Relaxed structures from a DFT study of an adlayer of NH2 on Si-terminated IrSi(011) (axes b < a < c)

They can include metastable forms and reference structures, such as a clean host or a free molecule. Learned potentials proposed many of the starting structures, and made any amorphous part.

A slab (H50Ir48N25Si48), relaxed in rev-vdW-DF2 with the first 48 atoms held:
171
Lattice="13.176 0 0 -5.5698 11.9409 0 0 0 25" pbc="T T F"
Si 6.923 2.416 6
Si -0.296 2.818 6
Si 2.237 5.401 6
Si 8.194 5.803 6
Si -2.449 8.386 6
Si 3.507 8.788 6
Si 6.04 11.371 6
Si -1.179 11.774 6
Ir 0.398 0.6 6.788
Ir 4.62 2.107 6.788
Ir 8.888 3.585 6.788
Ir -0.066 5.092 6.788
Ir 4.201 6.571 6.788
Ir 8.423 8.078 6.788
Ir -0.485 9.556 6.788
Ir 3.737 11.063 6.788
Ir 6.696 0.194 7.05
Ir 10.963 1.672 7.05
Ir 2.009 3.179 7.05
Ir 6.277 4.657 7.05
Ir -2.677 6.164 7.05
Ir 1.59 7.643 7.05
Ir 5.812 9.15 7.05
Ir -3.096 10.628 7.05
Si 2.703 0.961 7.837
Si 8.66 1.364 7.837
Si 11.193 3.947 7.837
Si 3.973 4.349 7.837
Si 6.506 6.932 7.837
Si -0.713 7.334 7.837
Si 1.82 9.917 7.837
Si 7.777 10.319 7.837
Si 12.434 0.724 8.916
Si 5.215 1.126 8.916
Si 7.747 3.709 8.916
Si 0.528 4.111 8.916
Si 3.061 6.694 8.916
Si 9.018 7.096 8.916
Si -1.625 9.68 8.916
Si 4.331 10.082 8.916
Ir 10.131 0.415 9.704
Ir 1.222 1.894 9.704
Ir 5.444 3.401 9.704
Ir 9.712 4.879 9.704
Ir 0.758 6.386 9.704
Ir 5.025 7.864 9.704
Ir -3.929 9.371 9.704
Ir 0.339 10.849 9.704
Ir 11.774 2.932 9.868
Ir 2.843 4.439 9.934
Ir 7.109 5.926 9.859
Ir -1.86 7.418 9.905
Ir 2.392 8.912 9.942
Ir 7.541 1.485 10.042
Ir 6.644 10.5 10.04
Ir -2.279 11.883 10.014
Si 4.848 5.652 10.641
Si 7.27 8.275 10.571
Si 3.441 2.237 10.712
Si 9.527 2.662 10.802
Si -1.146 5.134 10.815
Si 0.089 8.595 10.755
Si 2.632 11.174 10.797
Si -4.566 11.735 10.897
Si 1.395 5.212 11.615
Si -3.346 8.323 11.737
Si 6.108 2.43 11.785
Si 8.548 4.935 11.765
Si 3.657 7.9 11.811
Si -0.835 10.917 11.778
Si 5.081 11.406 11.801
Ir 6.236 4.727 12.393
Ir -2.689 6.079 12.429
Ir 3.505 5.564 12.528
Ir 7.855 7.2 12.458
Ir 1.387 7.389 12.458
Ir 10.917 1.827 12.61
Ir 5.625 8.858 12.697
Ir -3.096 10.502 12.732
Ir 6.626 0.034 12.776
Ir 4.196 1.339 12.788
Ir 1.936 3.026 12.796
Ir 7.205 11.384 12.795
Ir -0.961 8.689 12.918
Ir 8.177 2.627 12.985
Ir 3.316 10.429 13.002
Ir -0.315 4.841 13.13
Si -0.026 1.831 13.368
Si 4.414 3.592 13.514
Si 8.069 9.239 13.521
Si 10.896 3.892 13.905
Si 0.636 9.971 14.033
Si 8.727 0.566 14.123
N 5.41 0.672 14.345
N 9.136 3.875 14.311
H 8.723 4.812 14.324
Si 5.43 7.147 14.304
N -2.262 9.425 14.317
N 4.81 9.849 14.265
Si 2.579 1.452 14.424
N 1.245 4.227 14.405
N 6.461 5.661 14.354
N 3.863 6.386 14.429
N -2.688 6.563 14.482
Si -0.811 6.785 14.504
N 1.058 7.096 14.549
H 3.181 7.147 14.46
H -3.26 7.404 14.525
N 10.387 1.078 14.567
H 5.479 10.576 14.599
H 2.036 4.825 14.662
N 2.265 9.611 14.712
N -3.496 11.726 14.655
H 11.073 0.343 14.846
H 5.888 1.512 14.789
H -2.961 8.892 14.84
N 6.983 2.679 14.889
H 7.358 5.855 14.897
H 2.624 8.685 14.925
N 6.923 11.311 14.934
H -4.498 11.553 14.872
H 6.93 3.684 15.038
H 5.917 5.05 14.99
H 1.557 6.319 14.982
H -1.763 10.026 14.987
H -0.512 11.907 15.001
H 4.542 9.282 15.084
N -0.12 1.932 15.165
H 0.977 3.64 15.197
H 9.99 5.965 15.191
H 1.201 7.88 15.19
H 10.423 1.814 15.288
H 8.991 3.537 15.269
N 4.392 3.831 15.269
N 8.283 8.845 15.255
H 12.738 0.25 15.427
H -2.921 11.303 15.393
H 4.159 4.804 15.517
H 2.498 10.282 15.469
H 7.122 10.467 15.474
H -0.944 2.338 15.616
H 7.609 2.338 15.628
H 8.209 7.864 15.567
N 11.175 3.864 15.708
N -0.12 10.229 15.708
N 8.216 0.238 15.83
H 0.69 2.007 15.788
H 5.111 3.378 15.832
H -1.1 4.236 16.014
N 5.521 7.807 15.96
H 8.675 9.437 15.988
H 7.258 0.434 16.119
N 2.657 1.902 16.106
H -0.389 9.311 16.101
H 10.444 4.373 16.237
H 6.354 8.366 16.157
H 3.224 2.726 16.315
N -0.828 6.962 16.27
N 8.578 5.814 16.363
H 0.536 10.642 16.378
H 8.856 0.534 16.569
H 3.081 6.418 16.661
H 5.459 7.08 16.679
H 2.7 1.171 16.814
H -1.656 6.696 16.802
H 0.028 6.849 16.822
H 8.033 5.131 16.912
H 8.821 6.521 17.073
N 2.409 6.487 17.438
H 2.381 5.569 17.889
H 2.814 7.136 18.117

A slab (H50Ir48N25Si48), relaxed in rev-vdW-DF2 with the first 48 atoms held:
171
Lattice="13.176 0 0 -5.5698 11.9409 0 0 0 25" pbc="T T F"
Si 6.923 2.416 6
Si -0.296 2.818 6
Si 2.237 5.401 6
Si 8.194 5.803 6
Si -2.449 8.386 6
Si 3.507 8.788 6
Si 6.04 11.371 6
Si -1.179 11.774 6
Ir 0.398 0.6 6.788
Ir 4.62 2.107 6.788
Ir 8.888 3.585 6.788
Ir -0.066 5.092 6.788
Ir 4.201 6.571 6.788
Ir 8.423 8.078 6.788
Ir -0.485 9.556 6.788
Ir 3.737 11.063 6.788
Ir 6.696 0.194 7.05
Ir 10.963 1.672 7.05
Ir 2.009 3.179 7.05
Ir 6.277 4.657 7.05
Ir -2.677 6.164 7.05
Ir 1.59 7.643 7.05
Ir 5.812 9.15 7.05
Ir -3.096 10.628 7.05
Si 2.703 0.961 7.837
Si 8.66 1.364 7.837
Si 11.193 3.947 7.837
Si 3.973 4.349 7.837
Si 6.506 6.932 7.837
Si -0.713 7.334 7.837
Si 1.82 9.917 7.837
Si 7.777 10.319 7.837
Si 12.434 0.724 8.916
Si 5.215 1.126 8.916
Si 7.747 3.709 8.916
Si 0.528 4.111 8.916
Si 3.061 6.694 8.916
Si 9.018 7.096 8.916
Si -1.625 9.68 8.916
Si 4.331 10.082 8.916
Ir 10.131 0.415 9.704
Ir 1.222 1.894 9.704
Ir 5.444 3.401 9.704
Ir 9.712 4.879 9.704
Ir 0.758 6.386 9.704
Ir 5.025 7.864 9.704
Ir -3.929 9.371 9.704
Ir 0.339 10.849 9.704
Ir 7.107 5.939 9.863
Ir -1.863 7.457 9.865
Ir 2.391 8.913 9.916
Ir 3.334 -0.001 10.043
Ir 7.532 1.444 9.97
Ir 2.834 4.508 10.015
Ir 6.636 10.485 10
Ir -1.378 2.958 10.076
Si 7.267 8.259 10.597
Si 3.486 2.327 10.708
Si -1.168 5.271 10.665
Si 4.841 5.657 10.676
Si 0.085 8.612 10.779
Si -4.497 11.604 10.784
Si 9.45 2.599 10.916
Si 2.582 11.158 10.882
Si 8.494 4.881 11.742
Si -3.283 8.298 11.726
Si 6.16 2.37 11.819
Si 1.283 5.293 11.833
Si 3.725 7.955 11.756
Si -0.712 10.937 11.787
Si 5.059 11.407 11.798
Si 0.111 1.906 11.968
Ir 6.195 4.642 12.328
Ir -2.689 6.101 12.333
Ir 1.499 7.563 12.441
Ir 4.268 1.135 12.549
Ir 7.874 7.184 12.527
Ir 10.932 1.728 12.636
Ir 3.498 5.631 12.624
Ir 5.713 8.973 12.609
Ir -3.088 10.436 12.638
Ir 7.267 11.466 12.647
Ir 2.153 3.031 12.71
Ir -0.633 4.141 12.67
Ir 6.783 0.113 12.908
Ir -0.872 8.797 13.008
Ir 3.382 10.399 13.1
Ir 8.215 2.755 13.224
Si 8.092 9.316 13.484
H 8.931 5.235 13.864
Si 10.569 3.647 13.974
Si 8.743 0.588 14.236
N 5.381 1.032 14.239
N 6.378 5.441 14.248
Si 5.904 7.173 14.164
H 3.532 7.607 14.218
Si 0.656 10.136 14.164
N 4.123 6.776 14.341
N -2.311 9.445 14.315
N 4.947 9.824 14.318
Si 3.344 4.099 14.436
N 9.035 4.352 14.39
N -3.243 11.923 14.433
N -0.279 5.171 14.479
N -2.436 6.525 14.455
N 1.232 7.173 14.506
N 10.44 0.948 14.569
H 5.876 1.855 14.64
H 7.335 5.287 14.587
Si -0.613 6.978 14.577
H -3.153 7.229 14.631
H 5.62 10.546 14.645
Si 2.043 1.749 14.673
H 0.702 5.011 14.704
N 7.093 11.642 14.713
H 11.179 0.226 14.787
H -2.936 8.819 14.809
H -0.074 2.748 14.871
H 5.734 4.973 14.93
H 1.757 6.391 14.94
N 2.281 9.722 14.894
H -2.332 11.788 14.886
H 5.064 0.382 14.971
H -0.287 0.651 15.049
H -1.937 10.082 15.029
H -3.881 11.338 14.988
H 10.48 5.745 15.07
H 1.386 7.997 15.082
H 4.752 9.216 15.121
N 7.163 2.788 15.158
H -0.821 4.727 15.241
H 3.88 6.359 15.249
H 10.522 1.676 15.29
H 5.549 3.318 15.336
H 2.631 8.838 15.26
N 8.236 9.271 15.293
H 7.65 11.018 15.301
N 0.512 2.155 15.462
H 7.561 3.672 15.492
N 4.663 3.841 15.543
H 2.535 10.466 15.582
N 10.993 3.511 15.743
H 8.648 8.403 15.655
H 7.303 9.264 15.726
N -0.208 10.526 15.732
H 7.599 2.109 15.787
N 2.31 4.811 15.767
N 6.083 7.621 15.908
N 8.355 0.249 15.991
H 1.592 4.138 16.05
H 3.897 1.503 16.246
H 11.686 2.897 16.168
H -0.463 9.623 16.174
N 2.925 1.819 16.278
H 8.753 5.411 16.331
N -0.701 7.418 16.318
H 7.002 7.411 16.313
H 7.427 0.403 16.386
H 0.527 2.431 16.443
H 4.309 3.534 16.45
H 10.204 3.669 16.369
H 0.39 11.001 16.413
H 5.416 7.077 16.466
H 2.86 4.972 16.616
H 9.06 0.52 16.678
H -1.56 7.219 16.831
H 2.441 1.16 16.901
H 0.099 7.187 16.908
N 8.687 6.112 17.089
H 9.577 6.09 17.594
H 7.98 5.768 17.744
